Relaxed point defects in SiAs2 (Pbam)

Each is one defect in a periodic cell, named by the atoms that it adds and removes. Nearby atoms may have rearranged, and its site needn't be the most stable one. Unless it was free, the lattice is the bulk crystal's, which may come from another functional.

One interstitial Ni atom (As48NiSi24, charge +2, atomic moments summing to 1.7 μB), loosely relaxed in r2SCAN+rVV10:
73
Lattice="-10.1712 0 0 0 0 -10.949 0 -15.0469 0" pbc="T T T"
As -3.183 -11.908 -10.94
As -7.968 -6.861 -10.891
Si -6.121 -5.346 -10.891
As -1.801 -4.354 -10.907
As -6.87 -3.108 -10.889
Si -1.023 -2.129 -10.862
As -2.993 -0.714 -10.777
Ni -3.491 -13.763 -9.194
As -5.984 -13.39 -9.184
As -0.385 -13.36 -9.187
Si -1.657 -11.342 -9.19
Si -6.903 -11.1 -9.189
As -5.52 -9.178 -9.187
As -0.856 -9.067 -9.173
As -4.71 -5.926 -9.064
As -9.278 -5.789 -9.078
Si -3.253 -4.05 -9.06
Si -8.323 -3.541 -9.064
As -4.319 -1.881 -9.062
As -9.757 -1.619 -9.058
Si -9.105 -12.931 -7.354
As -3.176 -11.898 -7.444
As -8.377 -10.685 -7.379
Si -4.086 -9.708 -7.38
As -2.971 -0.695 -7.355
As -7.251 -14.455 -7.342
As -2.256 -8.177 -7.326
Si -1.031 -2.136 -7.261
As -7.974 -6.857 -7.247
Si -6.122 -5.349 -7.239
As -1.793 -4.367 -7.211
As -6.88 -3.114 -7.222
As -0.368 -13.46 -5.538
As -5.979 -13.336 -5.52
Si -1.802 -11.557 -5.51
Si -6.928 -11.087 -5.531
As -0.912 -9.283 -5.532
As -5.473 -9.197 -5.533
As -9.282 -5.826 -5.413
As -4.69 -5.832 -5.41
Si -3.288 -3.9 -5.414
Si -8.358 -3.565 -5.417
As -9.781 -1.64 -5.42
As -4.232 -1.618 -5.403
As -7.264 -14.436 -3.711
Si -9.114 -12.913 -3.712
As -3.315 -11.997 -3.72
As -8.409 -10.655 -3.719
Si -4.044 -9.743 -3.709
As -2.208 -8.217 -3.709
As -7.946 -6.864 -3.589
Si -6.126 -5.32 -3.593
As -1.829 -4.363 -3.586
As -6.902 -3.094 -3.586
Si -1.031 -2.15 -3.588
As -2.842 -0.594 -3.595
As -0.37 -13.457 -1.887
As -5.981 -13.328 -1.89
Si -1.81 -11.562 -1.92
Si -6.935 -11.084 -1.89
As -0.919 -9.29 -1.872
As -5.475 -9.197 -1.89
As -9.28 -5.822 -1.778
As -4.69 -5.825 -1.771
Si -3.29 -3.893 -1.773
Si -8.35 -3.562 -1.758
As -9.776 -1.638 -1.753
As -4.24 -1.612 -1.805
As -7.259 -14.448 -0.084
Si -9.112 -12.92 -0.069
As -8.386 -10.673 -0.053
As -2.255 -8.183 -0.086
Si -4.088 -9.712 -0.039

One interstitial Ni atom (As48NiSi24), loosely relaxed in r2SCAN+rVV10:
73
Lattice="-10.1712 0 0 0 0 -10.949 0 -15.0469 0" pbc="T T T"
As -7.843 -6.85 -10.944
Si -6.003 -5.33 -10.943
As -1.68 -4.426 -10.938
As -6.778 -3.106 -10.937
Si -0.932 -2.191 -10.943
As -2.767 -0.663 -10.946
Si -6.984 -10.996 -9.157
As -5.995 -13.447 -9.132
As -0.514 -13.399 -9.11
Si -1.947 -11.499 -9.13
As -0.993 -9.25 -9.118
As -5.541 -9.109 -9.126
As -4.586 -5.86 -9.116
As -9.169 -5.812 -9.125
Si -3.14 -3.966 -9.121
Si -8.239 -3.554 -9.116
As -9.688 -1.663 -9.112
As -4.08 -1.714 -9.126
As -7.412 -14.394 -7.313
Si -9.226 -12.854 -7.319
As -3.404 -11.93 -7.307
As -8.444 -10.631 -7.329
Si -4.144 -9.69 -7.299
As -2.294 -8.182 -7.299
As -7.843 -6.854 -7.294
Si -6.009 -5.327 -7.294
As -1.685 -4.427 -7.289
As -6.777 -3.097 -7.288
Si -0.931 -2.194 -7.286
As -2.766 -0.666 -7.292
As -6.099 -13.356 -5.476
As -0.469 -13.37 -5.484
Si -1.93 -11.488 -5.484
Si -7.003 -11.092 -5.481
As -5.576 -9.172 -5.482
As -0.972 -9.242 -5.477
As -4.595 -5.872 -5.466
As -9.169 -5.809 -5.476
Si -3.147 -3.977 -5.471
Si -8.238 -3.55 -5.469
As -9.68 -1.653 -5.466
As -4.083 -1.721 -5.477
As -3.403 -11.931 -3.668
Si -4.138 -9.692 -3.664
As -2.288 -8.185 -3.662
Si -0.933 -2.194 -3.651
As -7.411 -14.393 -3.647
Si -9.228 -12.855 -3.646
As -8.448 -10.632 -3.649
As -7.845 -6.855 -3.645
Si -6.01 -5.328 -3.644
As -1.686 -4.427 -3.64
As -6.776 -3.096 -3.638
As -2.768 -0.666 -3.65
As -0.515 -13.399 -1.855
As -5.988 -13.456 -1.82
Si -1.948 -11.498 -1.835
Si -6.983 -10.989 -1.81
As -0.988 -9.253 -1.83
As -5.533 -9.108 -1.842
As -4.586 -5.86 -1.819
As -9.169 -5.811 -1.827
Si -3.141 -3.966 -1.819
Si -8.238 -3.554 -1.821
As -9.689 -1.664 -1.822
As -4.08 -1.716 -1.828
As -7.387 -14.602 -0.005
Si -9.328 -12.848 -0.007
Ni -7.173 -12.333 -0.017
As -3.413 -11.93 -0.012
As -8.59 -10.456 -0.014
Si -4.144 -9.685 -0.006
As -2.291 -8.187 -0.007

One interstitial Ni atom (As48NiSi24, charge -2), loosely relaxed in r2SCAN+rVV10:
73
Lattice="-10.1712 0 0 0 0 -10.949 0 -15.0469 0" pbc="T T T"
As -2.298 -8.203 -10.936
Si -6.004 -5.326 -10.947
As -1.682 -4.424 -10.945
As -6.781 -3.102 -10.941
Si -6.95 -11.028 -9.151
As -5.994 -13.372 -9.104
As -0.498 -13.404 -9.105
Si -1.91 -11.491 -9.142
As -0.973 -9.262 -9.1
As -5.532 -9.131 -9.115
As -4.594 -5.876 -9.123
As -9.165 -5.808 -9.129
Si -3.154 -3.979 -9.128
Si -8.249 -3.545 -9.124
As -9.7 -1.653 -9.117
As -4.088 -1.735 -9.137
As -8.47 -10.635 -7.351
As -7.401 -14.405 -7.288
Si -9.217 -12.869 -7.309
As -3.378 -11.927 -7.313
Si -4.139 -9.698 -7.294
As -2.306 -8.173 -7.269
As -7.837 -6.857 -7.3
Si -6.009 -5.318 -7.297
As -1.691 -4.436 -7.291
As -6.782 -3.091 -7.301
Si -0.948 -2.2 -7.295
As -2.779 -0.673 -7.29
As -0.469 -13.37 -5.481
Si -1.896 -11.466 -5.491
Si -7.033 -11.092 -5.486
As -5.572 -9.199 -5.471
As -0.951 -9.232 -5.457
As -4.608 -5.89 -5.472
As -9.157 -5.803 -5.478
Si -3.164 -3.993 -5.478
Si -8.243 -3.541 -5.477
As -4.103 -1.747 -5.49
As -9.691 -1.643 -5.477
As -6.107 -13.335 -5.445
As -3.367 -11.928 -3.67
As -8.487 -10.625 -3.658
Si -4.136 -9.699 -3.654
Si -0.948 -2.191 -3.665
As -2.784 -0.671 -3.659
As -7.421 -14.39 -3.626
Si -9.228 -12.861 -3.644
As -2.306 -8.173 -3.648
As -7.837 -6.86 -3.645
Si -6.011 -5.321 -3.641
As -1.689 -4.429 -3.649
As -6.779 -3.092 -3.646
As -0.504 -13.402 -1.844
As -5.965 -13.325 -1.817
Si -1.906 -11.484 -1.83
Si -6.969 -11.014 -1.827
As -0.958 -9.259 -1.805
As -5.532 -9.126 -1.829
As -4.589 -5.873 -1.824
As -9.164 -5.797 -1.834
Si -3.149 -3.976 -1.827
Si -8.244 -3.539 -1.827
As -4.089 -1.73 -1.836
As -9.698 -1.644 -1.834
As -7.429 -14.596 -0.005
Si -9.298 -12.878 0
Ni -7.146 -12.316 -0.008
As -3.391 -11.948 -0.019
As -8.634 -10.46 -0.032
Si -4.148 -9.712 -0.002
As -7.841 -6.857 -0.004
Si -0.941 -2.184 -0.006
As -2.78 -0.663 -0.001

One interstitial Ni atom (As48NiSi24, charge -1, atomic moments summing to 0.4 μB), loosely relaxed in r2SCAN+rVV10:
73
Lattice="-10.1712 0 0 0 0 -10.949 0 -15.0469 0" pbc="T T T"
As -2.294 -8.197 -10.944
As -7.843 -6.859 -10.948
Si -6.007 -5.332 -10.944
As -1.684 -4.424 -10.937
As -6.782 -3.106 -10.937
Si -0.935 -2.187 -10.942
As -2.768 -0.657 -10.942
Si -6.969 -11.019 -9.164
As -6.001 -13.406 -9.117
As -0.506 -13.4 -9.112
Si -1.928 -11.495 -9.141
As -0.982 -9.257 -9.109
As -5.539 -9.126 -9.124
As -4.589 -5.87 -9.118
As -9.169 -5.813 -9.128
Si -3.149 -3.97 -9.12
Si -8.243 -3.553 -9.116
As -9.689 -1.658 -9.109
As -4.079 -1.716 -9.123
As -7.412 -14.404 -7.301
Si -9.223 -12.862 -7.318
As -3.389 -11.928 -7.312
As -8.462 -10.633 -7.347
Si -4.144 -9.695 -7.298
As -2.304 -8.178 -7.285
As -7.844 -6.857 -7.297
Si -6.01 -5.328 -7.295
As -1.692 -4.431 -7.287
As -6.777 -3.098 -7.292
Si -0.938 -2.198 -7.288
As -2.768 -0.665 -7.286
As -0.468 -13.367 -5.485
As -6.109 -13.343 -5.465
Si -1.911 -11.475 -5.49
Si -7.027 -11.091 -5.489
As -5.576 -9.188 -5.478
As -0.957 -9.236 -5.473
As -4.599 -5.881 -5.467
As -9.164 -5.81 -5.475
Si -3.157 -3.982 -5.47
Si -8.239 -3.548 -5.47
As -9.685 -1.652 -5.468
As -4.088 -1.725 -5.474
As -3.385 -11.931 -3.674
As -8.478 -10.622 -3.661
Si -4.138 -9.696 -3.66
As -2.294 -8.185 -3.657
Si -0.938 -2.195 -3.652
As -7.413 -14.387 -3.636
Si -9.228 -12.855 -3.648
As -7.843 -6.859 -3.643
Si -6.012 -5.329 -3.641
As -1.693 -4.428 -3.641
As -6.778 -3.098 -3.639
As -2.771 -0.663 -3.649
As -0.507 -13.396 -1.852
As -5.972 -13.365 -1.834
Si -1.926 -11.492 -1.836
Si -6.971 -11.009 -1.837
As -0.972 -9.258 -1.818
As -5.534 -9.12 -1.838
As -4.587 -5.867 -1.818
As -9.168 -5.81 -1.826
Si -3.146 -3.968 -1.818
Si -8.242 -3.551 -1.821
As -9.692 -1.657 -1.822
As -4.08 -1.715 -1.824
As -7.395 -14.599 0.001
Si -9.31 -12.859 -0.006
Ni -7.158 -12.323 -0.026
As -3.403 -11.94 -0.02
As -8.615 -10.457 -0.029
Si -4.147 -9.699 -0.005

One interstitial Ni atom (As48NiSi24, charge +1, atomic moments summing to 0.7 μB), loosely relaxed in r2SCAN+rVV10:
73
Lattice="-10.1712 0 0 0 0 -10.949 0 -15.0469 0" pbc="T T T"
As -8.597 -10.722 -10.944
As -7.81 -6.823 -10.948
As -1.599 -4.379 -10.945
Ni -8.697 -14.332 -9.16
As -0.77 -13.484 -9.131
As -6.224 -13.449 -9.13
Si -2.012 -11.459 -9.148
Si -7.104 -11.135 -9.14
As -5.671 -9.222 -9.139
As -1.07 -9.22 -9.132
As -4.523 -5.87 -9.133
As -9.12 -5.739 -9.142
Si -3.08 -3.959 -9.135
Si -8.122 -3.497 -9.133
As -4.019 -1.7 -9.137
As -9.617 -1.603 -9.134
Si -9.331 -12.985 -7.324
As -3.481 -11.966 -7.34
As -8.592 -10.728 -7.345
Si -4.242 -9.732 -7.313
As -2.398 -8.215 -7.293
As -7.81 -6.82 -7.324
Si -5.941 -5.328 -7.31
As -1.596 -4.376 -7.315
As -6.679 -3.085 -7.29
Si -0.882 -2.118 -7.29
As -2.741 -0.619 -7.297
As -7.366 -14.58 -7.201
As -0.559 -13.47 -5.477
As -6.144 -13.246 -5.467
Si -2.016 -11.567 -5.509
Si -7.133 -11.03 -5.485
As -1.078 -9.305 -5.485
As -5.65 -9.16 -5.494
As -4.522 -5.863 -5.483
As -9.11 -5.783 -5.488
Si -3.07 -3.962 -5.486
Si -8.161 -3.534 -5.482
As -4.025 -1.715 -5.48
As -9.613 -1.636 -5.474
As -7.418 -14.354 -3.667
Si -9.314 -12.879 -3.668
As -3.491 -11.987 -3.674
As -8.613 -10.619 -3.675
Si -4.242 -9.737 -3.665
As -2.381 -8.239 -3.667
As -7.788 -6.83 -3.66
Si -5.939 -5.312 -3.661
As -1.61 -4.406 -3.652
As -6.702 -3.077 -3.655
Si -0.874 -2.161 -3.658
As -2.719 -0.644 -3.659
As -0.562 -13.459 -1.857
As -6.145 -13.234 -1.858
As -4.029 -1.711 -1.851
Si -2.026 -11.56 -1.836
Si -7.142 -11.022 -1.846
As -1.082 -9.304 -1.832
As -5.654 -9.157 -1.844
As -4.525 -5.86 -1.832
As -9.111 -5.783 -1.844
Si -3.074 -3.959 -1.832
Si -8.16 -3.534 -1.834
As -9.611 -1.635 -1.838
As -7.34 -14.585 -0.131
Si -9.333 -12.979 -0.013
As -3.491 -11.962 -0.007
Si -4.247 -9.726 -0.018
As -2.397 -8.215 -0.033
Si -5.943 -5.329 -0.008
As -6.678 -3.084 -0.017
Si -0.883 -2.122 -0.029
As -2.741 -0.623 -0.019
